Relaxed structures from a DFT study of these cases:
- MoO2Cl2 adsorbed on a full inhibitor layer of 1,2,4-triazole (bound by triazole → C2H2N3* + ½ H2; 5.6 per nm²) on bare TiN(100)
- the reaction MoO2Cl2 → MoO2Cl* + Cl* at a full inhibitor layer of 1,2,4-triazole (bound by triazole → C2H2N3* + ½ H2; 5.6 per nm²) on bare TiN(100)
- the reaction [C2H2N3]* + MoO2Cl2 → Cl* + [C2H2N3]MoO2Cl* at a full inhibitor layer of 1,2,4-triazole (bound by triazole → C2H2N3* + ½ H2; 5.6 per nm²) on bare TiN(100)
- MoO2Cl2 adsorbed on a full inhibitor layer of 1,2,4-triazole (bound by triazole → C2H2N3* + ½ H2; 5.6 per nm²), less one molecule per cell, on bare TiN(100)
- the reaction MoO2Cl2 → MoO2Cl* + Cl* at a full inhibitor layer of 1,2,4-triazole (bound by triazole → C2H2N3* + ½ H2; 5.6 per nm²), less one molecule per cell, on bare TiN(100)
- the reaction [C2H2N3]* + MoO2Cl2 → Cl* + [C2H2N3]MoO2Cl* at a full inhibitor layer of 1,2,4-triazole (bound by triazole → C2H2N3* + ½ H2; 5.6 per nm²), less one molecule per cell, on bare TiN(100)

They can include metastable forms and reference structures, such as a clean host or a free molecule. Learned potentials proposed many of the starting structures, and made any amorphous part.

A slab (C18Cl2H18MoN107O2Ti80), relaxed in r2SCAN+rVV10 with the first 80 atoms held:
228
Lattice="13.3585 0 0 0 13.3585 0 0 0 25" pbc="T T F"
N 0 0 6
N 6.679 0 6
Ti 4.676 0.668 6
Ti 11.355 0.668 6
N 2.672 1.336 6
N 9.351 1.336 6
Ti 0.668 2.004 6
Ti 7.347 2.004 6
N 5.343 2.672 6
N 12.023 2.672 6
Ti 3.34 3.34 6
Ti 10.019 3.34 6
N 1.336 4.008 6
N 8.015 4.008 6
Ti 6.011 4.676 6
Ti 12.691 4.676 6
N 4.008 5.343 6
N 10.687 5.343 6
Ti 2.004 6.011 6
Ti 8.683 6.011 6
N 0 6.679 6
N 6.679 6.679 6
Ti 4.676 7.347 6
Ti 11.355 7.347 6
N 2.672 8.015 6
N 9.351 8.015 6
Ti 0.668 8.683 6
Ti 7.347 8.683 6
N 5.343 9.351 6
N 12.023 9.351 6
Ti 3.34 10.019 6
Ti 10.019 10.019 6
N 1.336 10.687 6
N 8.015 10.687 6
Ti 6.011 11.355 6
Ti 12.691 11.355 6
N 4.008 12.023 6
N 10.687 12.023 6
Ti 2.004 12.691 6
Ti 8.683 12.691 6
Ti 0 0 8.112
Ti 6.679 0 8.112
N 4.676 0.668 8.112
N 11.355 0.668 8.112
Ti 2.672 1.336 8.112
Ti 9.351 1.336 8.112
N 0.668 2.004 8.112
N 7.347 2.004 8.112
Ti 5.343 2.672 8.112
Ti 12.023 2.672 8.112
N 3.34 3.34 8.112
N 10.019 3.34 8.112
Ti 1.336 4.008 8.112
Ti 8.015 4.008 8.112
N 6.011 4.676 8.112
N 12.691 4.676 8.112
Ti 4.008 5.343 8.112
Ti 10.687 5.343 8.112
N 2.004 6.011 8.112
N 8.683 6.011 8.112
Ti 0 6.679 8.112
Ti 6.679 6.679 8.112
N 4.676 7.347 8.112
N 11.355 7.347 8.112
Ti 2.672 8.015 8.112
Ti 9.351 8.015 8.112
N 0.668 8.683 8.112
N 7.347 8.683 8.112
Ti 5.343 9.351 8.112
Ti 12.023 9.351 8.112
N 3.34 10.019 8.112
N 10.019 10.019 8.112
Ti 1.336 10.687 8.112
Ti 8.015 10.687 8.112
N 6.011 11.355 8.112
N 12.691 11.355 8.112
Ti 4.008 12.023 8.112
Ti 10.687 12.023 8.112
N 2.004 12.691 8.112
N 8.683 12.691 8.112
N 0.004 0.004 10.246
Ti 4.673 0.676 10.221
Ti 11.349 0.673 10.21
N 2.675 1.339 10.248
Ti 0.671 2.004 10.212
Ti 7.355 1.999 10.227
Ti 3.354 3.354 10.23
Ti 6.022 4.693 10.246
Ti 12.693 4.665 10.232
Ti 2.007 6.013 10.223
Ti 11.35 7.351 10.238
N 2.667 8.015 10.238
Ti 0.678 8.678 10.228
Ti 7.338 8.665 10.224
N 5.336 9.351 10.245
Ti 3.331 10.021 10.221
Ti 10.024 10.019 10.212
N 8.011 10.677 10.25
Ti 5.999 11.331 10.227
Ti 12.691 11.368 10.214
N 10.681 12.024 10.234
Ti 2.009 12.69 10.242
Ti 8.665 12.689 10.216
N 9.349 1.333 10.26
N 5.353 2.678 10.257
N 12.017 2.673 10.25
Ti 10.016 3.342 10.265
N 1.343 4.009 10.26
N 8.021 4.004 10.274
N 10.693 5.342 10.281
N 4.013 5.353 10.267
Ti 8.697 6.006 10.262
N 6.679 6.678 10.265
N 13.355 6.673 10.254
N 9.353 8.015 10.269
N 12.03 9.355 10.255
N 1.333 10.693 10.262
N 4.005 12.025 10.266
N 6.669 13.351 10.252
Ti 4.666 7.358 10.384
N 11.341 0.661 12.188
N 0.676 2.001 12.189
N 0.644 8.656 12.241
N 7.329 8.663 12.241
N 4.657 0.712 12.271
N 7.366 1.937 12.261
N 3.387 3.353 12.265
N 12.718 4.621 12.284
N 6.018 4.697 12.272
N 1.981 5.987 12.315
N 11.345 7.398 12.309
N 3.308 10.065 12.296
N 10.062 10.059 12.257
N 6.039 11.33 12.257
N 12.669 11.41 12.264
Ti 10.679 12.015 12.347
N 8.626 12.654 12.261
Ti 13.356 0.021 12.376
Ti 2.684 1.335 12.372
Ti 9.36 1.292 12.4
Ti 5.349 2.684 12.382
Ti 12.01 2.663 12.38
Ti 8.038 3.943 12.398
Ti 1.343 3.972 12.396
Ti 3.994 5.339 12.418
Ti 10.708 5.349 12.411
N 8.719 6.006 12.369
Ti 6.753 6.665 12.441
Ti 13.353 6.67 12.367
Ti 9.399 8.068 12.39
Ti 12.044 9.372 12.383
Ti 1.321 10.719 12.387
Ti 7.993 10.685 12.373
Ti 4.004 12.03 12.39
N 1.999 12.702 12.427
Ti 6.663 13.349 12.376
N 10.027 3.317 12.454
N 4.679 7.354 12.456
Ti 2.638 8.021 12.486
Ti 5.331 9.351 12.458
O 2.492 8.069 14.322
N 10.3 12.61 14.342
N 9.696 0.489 14.421
N 12.969 0.721 14.361
N 2.363 2.004 14.361
N 12.355 1.952 14.355
N 6.061 2.959 14.39
N 1.708 3.214 14.396
N 7.357 3.429 14.404
N 12.755 6.32 14.377
N 9.119 8.871 14.399
O 5.209 9.432 14.376
N 12.742 9.748 14.402
N 8.312 9.99 14.365
N 0.618 10.358 14.384
N 4.744 12.34 14.387
N 5.944 13.018 14.397
N 11.513 5.733 14.496
N 7.08 6.586 14.519
Mo 4.354 7.828 14.583
Cl 3.888 5.345 14.837
H 8.969 5.714 14.802
C 8.081 6.113 15.258
N 6.172 7.048 15.417
C 13.051 0.373 15.648
C 2.577 1.676 15.637
C 12.129 2.24 15.638
C 13.206 6.51 15.619
C 1.039 10.34 15.649
C 8.036 10.273 15.641
C 10.348 12.146 15.592
C 9.452 0.659 15.724
C 5.754 2.725 15.668
C 7.718 3.406 15.686
C 1.595 3.513 15.693
C 9.29 8.611 15.698
C 12.529 9.433 15.684
C 4.485 12.063 15.665
C 6.275 13.125 15.687
C 11.327 5.621 15.819
H 0.805 6.973 15.817
H 10.775 11.187 15.838
H 3.07 0.759 15.923
H 11.669 3.164 15.949
H 2 10.717 15.948
H 7.39 11.083 15.935
H 7.167 0.265 16.022
H 4.784 2.378 15.981
H 8.697 3.71 16.02
H 1.117 4.414 16.044
H 11.634 8.939 16.02
H 3.635 11.482 15.976
H 0.122 12.794 15.969
H 8.995 1.55 16.12
H 9.888 7.787 16.052
H 10.43 5.211 16.262
N 12.544 1.289 16.474
N 2.127 2.59 16.497
N 6.76 2.979 16.508
N 12.345 6.085 16.55
N 8.636 9.449 16.502
N 0.166 9.793 16.495
N 5.397 12.546 16.51
N 9.825 12.986 16.483
N 7.877 6.22 16.565
C 6.675 6.808 16.629
Cl 3.842 8.317 16.814
H 6.159 7.079 17.534
